Relaxed surfaces of HfReSi (P-62m)

Miller indices refer to the conventional cell with roughly a = 7.0 Å, c = 3.4 Å. A slab's termination, or an adsorbate's site, needn't be the most stable one. Unless it was free, the lattice is the bulk crystal's, which may come from another functional.

A (10-10) slab (6 Hf, 6 Re and 6 Si atoms), relaxed in r2SCAN:
18
Lattice="3.3819 0 0 0 6.9357 0 0 0 25.845" pbc="T T F"
Hf 0 4.793 7.649
Si 1.691 0.077 7.806
Re 1.691 2.595 8.423
Hf 0 0.666 9.923
Si 0 3.433 9.937
Re 1.691 5.252 9.915
Re 1.691 2.581 11.469
Si 1.691 0.004 11.924
Hf 0 4.873 12.331
Hf 0 1.405 13.514
Si 1.691 3.472 13.921
Re 1.691 6.048 14.376
Re 1.691 1.784 15.93
Hf 0 4.134 15.922
Si 0 6.901 15.908
Re 1.691 6.063 17.422
Si 1.691 3.545 18.039
Hf 0 1.325 18.196

A (10-10) slab with H added as an adsorbate (1 H, 12 Hf, 12 Re and 12 Si atoms), relaxed in r2SCAN with the first 24 atoms held:
37
Lattice="6.7639 0 0 0 6.9357 0 0 0 25.845" pbc="T T F"
Hf 0 4.793 6.399
Hf 3.382 4.793 6.399
Si 1.691 0.077 6.556
Si 5.073 0.077 6.556
Re 1.691 2.595 7.173
Re 5.073 2.595 7.173
Hf 0 0.666 8.673
Hf 3.382 0.666 8.673
Si 0 3.433 8.687
Si 3.382 3.433 8.687
Re 1.691 5.252 8.665
Re 5.073 5.252 8.665
Re 1.691 2.581 10.219
Re 5.073 2.581 10.219
Si 1.691 0.004 10.674
Si 5.073 0.004 10.674
Hf 0 4.873 11.081
Hf 3.382 4.873 11.081
Hf 0 1.405 12.264
Hf 3.382 1.405 12.264
Si 1.691 3.472 12.671
Si 5.073 3.472 12.671
Re 1.691 6.048 13.126
Re 5.073 6.048 13.126
Re 1.691 1.785 14.683
Re 5.073 1.788 14.683
Hf 3.391 4.142 14.68
Hf 6.755 4.142 14.68
Si 0.004 6.904 14.661
Si 3.378 6.904 14.661
Re 1.691 6.071 16.172
Re 5.073 6.105 16.176
Si 1.691 3.565 16.776
Si 5.073 3.583 16.82
Hf 0.007 1.36 16.946
Hf 3.374 1.36 16.946
H 5.073 0.144 17.725

A (10-10) slab with H added as an adsorbate (1 H, 12 Hf, 12 Re and 12 Si atoms), relaxed in r2SCAN with the first 24 atoms held:
37
Lattice="6.7639 0 0 0 6.9357 0 0 0 25.845" pbc="T T F"
Hf 0 4.793 6.399
Hf 3.382 4.793 6.399
Si 1.691 0.077 6.556
Si 5.073 0.077 6.556
Re 1.691 2.595 7.173
Re 5.073 2.595 7.173
Hf 0 0.666 8.673
Hf 3.382 0.666 8.673
Si 0 3.433 8.687
Si 3.382 3.433 8.687
Re 1.691 5.252 8.665
Re 5.073 5.252 8.665
Re 1.691 2.581 10.219
Re 5.073 2.581 10.219
Si 1.691 0.004 10.674
Si 5.073 0.004 10.674
Hf 0 4.873 11.081
Hf 3.382 4.873 11.081
Hf 0 1.405 12.264
Hf 3.382 1.405 12.264
Si 1.691 3.472 12.671
Si 5.073 3.472 12.671
Re 1.691 6.048 13.126
Re 5.073 6.048 13.126
Si 3.382 6.912 14.635
Re 1.687 1.786 14.683
Re 5.077 1.786 14.683
Hf 0 4.145 14.695
Hf 3.382 4.123 14.652
Si 0 6.911 14.654
Re 1.715 6.078 16.195
Re 5.049 6.078 16.195
Si 1.744 3.565 16.801
Si 5.02 3.565 16.801
Hf 0 1.361 16.947
Hf 3.382 1.372 16.934
H 3.382 6.16 17.239
